Computed properties of Ba3Fe2O8 (R-3m)

The starting structure is a guess, made by putting other elements into another crystal's structure, and relaxing or resizing it with learned potentials.

The geometry is from r2SCAN (VASP, 520 eV cutoff) under symmetry constraints. Values from PBEsol (VASP) and the machine-learned potential CHGNet 0.3.0 follow a separate relaxation.

Computing times, on virtual CPUs of a shared Intel Xeon server
Method | k-points | One run
r2SCAN (VASP) | 7×7×7 | not given
r2SCAN (GPAW) | 7×7×7 | 34 min on 8 CPUs
PBEsol (VASP) | 7×7×7 | not given
MS-B86bl (VASP) | 7×7×7 | not given
HSE06 (VASP) | 4×4×4 | not given
CHGNet 0.3.0 | n/a | under 1 s on 1 CPU
PBEsol+DMFT (w2dynamics) | 8×8×8 | not given
One run is the wall time to compute the 13-atom cell from scratch, at fixed geometry with those k-points, plus any analysis of its bands, orbitals and charges, which differs between methods. DMFT's k-points and times are for primitive cells, which can have fewer atoms, and one run covers its bands and all the iterations of its loop.

r2SCAN tends to overstate a metal's moments. Bulk Ba3Fe2O8 was computed with parallel spins. At its relaxed geometry under PBEsol, one antiparallel start ends within 15 meV per magnetic atom, so the true order is left open.

Property | r2SCAN | PBEsol | CHGNet 0.3.0
Formation energy (eV/atom) | −2.202 | −2.073 | n/a
Spin moment per atom (μB) | 0.46 | 0.46 | n/a
Volume per atom (Å³) | 15.56 | 15.06 | 16.59
Bulk modulus (GPa) | n/a | n/a | 58

It has no band gap in r2SCAN, and the states at the Fermi level are mainly O p and Fe d. Dynamical mean-field theory (PBEsol+DMFT in w2dynamics; U = 7.2 eV and J = 0.82 eV on Fe d; a static U of 8 eV on O p) describes the paramagnet at 600 K. Such results depend on U and J, and some true Mott insulators stay metals. The paramagnet is a bad metal, in which d electrons of Fe scatter too strongly to form quasiparticles, so it has no mass enhancement. It has unscreened d moments of up to 1.0 μB.

At 0 K, CHGNet 0.3.0 finds it unstable, with imaginary vibration at the zone centre (down to 65i cm⁻¹).

The crystal is trigonal (R-3m). Its primitive cell in extended XYZ format, in Å:
13
Lattice="2.8565 4.9476 0 -2.8565 4.9476 0 0 -3.2984 7.1559" pbc="T T T"
O 0 0 7.089
O 0 6.597 0.066
O 1.416 2.481 4.978
O -1.416 4.116 2.178
O 0 4.933 4.978
O 0 1.664 2.178
O -1.416 2.481 4.978
O 1.416 4.116 2.178
Fe 0 3.298 1.621
Fe 0 3.298 5.535
Ba 0 0 0
Ba 0 0 4.469
Ba 0 6.597 2.687